Relaxed crystal structures

CsMnVO4 (P63), relaxed in r2SCAN+U:
{"group": "P6_3", "cell": {"a": 5.701, "c": 9.57}, "sites": [["Cs", "2a", 0, 0, 0.25], ["Mn", "2b", "1/3", "2/3", 0.0591], ["V", "2b", "1/3", "2/3", 0.4483], ["O", "2b", "1/3", "2/3", 0.2696], ["O", "6c", 0.397, 0.3628, 0.0051]]}

CsMnVO4 (I-4), relaxed in r2SCAN+U:
{"group": "I-4", "cell": {"a": 5.957, "c": 8.453}, "sites": [["Mn", "2a", 0, 0, 0], ["V", "2c", 0, 0.5, 0.25], ["Cs", "2b", 0, 0, 0.5], ["O", "8g", 0.0583, 0.2716, 0.1342]]}

LiMnVO4 (I212121), relaxed in r2SCAN+U:
{"group": "I2_12_12_1", "cell": {"a": 7.018, "b": 7.22, "c": 6.85}, "sites": [["Mn", "4a", 0.1354, 0, 0.25], ["Li", "4b", 0.25, 0.6, 0], ["V", "4c", 0, 0.25, 0.862], ["O", "8d", 0.2974, 0.2332, 0.2779], ["O", "8d", 0.482, 0.4439, 0.9934]]}

KMnVO4 (R-3), relaxed in r2SCAN+U:
{"group": "R-3", "cell": {"a": 5.187, "c": 28.745}, "sites": [["K", "6c", 0, 0, 0.2134], ["Mn", "6c", 0, 0, 0.3368], ["V", "6c", 0, 0, 0.0623], ["O", "6c", 0, 0, 0.1207], ["O", "18f", 0.3224, 0.0108, 0.0428]]}

BiMnVO5 (P-1), relaxed in PBEsol:
{"group": "P-1", "cell": {"a": 6.85, "b": 6.951, "c": 5.297, "alpha": 107.39, "beta": 96.15, "gamma": 110.54}, "sites": [["Bi", "2i", 0.2621, 0.0364, 0.0997], ["Mn", "2i", 0.866, 0.7282, 0.3286], ["V", "2i", 0.6828, 0.3872, 0.6602], ["O", "2i", 0.9977, 0.052, 0.2695], ["O", "2i", 0.744, 0.4356, 0.3788], ["O", "2i", 0.7202, 0.6304, 0.9188], ["O", "2i", 0.8469, 0.2709, 0.7699], ["O", "2i", 0.4122, 0.2097, 0.573]]}

NaMnVO4 (R-3), relaxed in r2SCAN+U:
{"group": "R-3", "cell": {"a": 5.172, "c": 26.186}, "sites": [["Na", "6c", 0, 0, 0.2172], ["Mn", "6c", 0, 0, 0.3391], ["V", "6c", 0, 0, 0.0687], ["O", "6c", 0, 0, 0.1318], ["O", "18f", 0.3281, 0.0176, 0.0474]]}
